Relaxed structures: P6/mmm YCo5(10-10) on R-3 CaPdF6(01-12)

3 cells of YCo5(10-10) on 2 of CaPdF6(01-12), with [1-210] along [2-1-10]; the film is strained by +2.8% and −2.2% in the plane and −0.3% along its normal. The learned potential PET-MAD placed the film on the substrate, for up to three pairs of terminations. DFT then relaxed up to 6 Å on each side of the interface, with the rest of the substrate held and the rest of the film rigid, and the same atoms of each slab alone.

The strained slab of P6/mmm YCo5(10-10) alone (45 Co and 9 Y atoms), relaxed in r2SCAN+rVV10:
54
Lattice="5.058 0 0 0 11.4085 0 0 0 25.6" pbc="T T F"
Y 2.724 1.402 7.15
Y 2.724 5.205 7.15
Y 2.724 9.007 7.15
Co 0.195 3.303 7.254
Co 0.195 7.106 7.254
Co 0.195 10.909 7.254
Co 0.195 1.401 8.536
Co 0.195 5.204 8.536
Co 0.195 9.007 8.536
Co 1.47 3.303 9.263
Co 3.978 3.303 9.263
Co 1.47 7.106 9.263
Co 3.978 7.106 9.263
Co 1.47 10.909 9.263
Co 3.978 10.909 9.263
Co 2.724 1.402 9.869
Co 2.724 5.204 9.869
Co 2.724 9.007 9.869
Y 0.195 1.401 11.389
Co 2.724 3.303 11.384
Y 0.195 5.204 11.389
Co 2.724 7.106 11.384
Y 0.195 9.007 11.389
Co 2.724 10.909 11.384
Co 2.724 1.401 12.8
Co 2.724 5.204 12.8
Co 2.724 9.007 12.8
Co 1.459 3.303 13.508
Co 3.988 3.303 13.508
Co 1.459 7.106 13.508
Co 3.988 7.106 13.508
Co 1.459 10.909 13.508
Co 3.988 10.909 13.508
Co 0.195 1.401 14.216
Co 0.195 5.204 14.216
Co 0.195 9.007 14.216
Y 2.724 1.401 15.632
Co 0.195 3.303 15.632
Y 2.724 5.204 15.632
Co 0.195 7.106 15.632
Y 2.724 9.007 15.632
Co 0.195 10.909 15.632
Co 0.195 1.401 17.048
Co 0.195 5.204 17.048
Co 0.195 9.007 17.048
Co 1.459 3.303 17.756
Co 3.988 3.303 17.756
Co 1.459 7.106 17.756
Co 3.988 7.106 17.756
Co 1.459 10.909 17.756
Co 3.988 10.909 17.756
Co 2.724 1.401 18.464
Co 2.724 5.204 18.464
Co 2.724 9.007 18.464
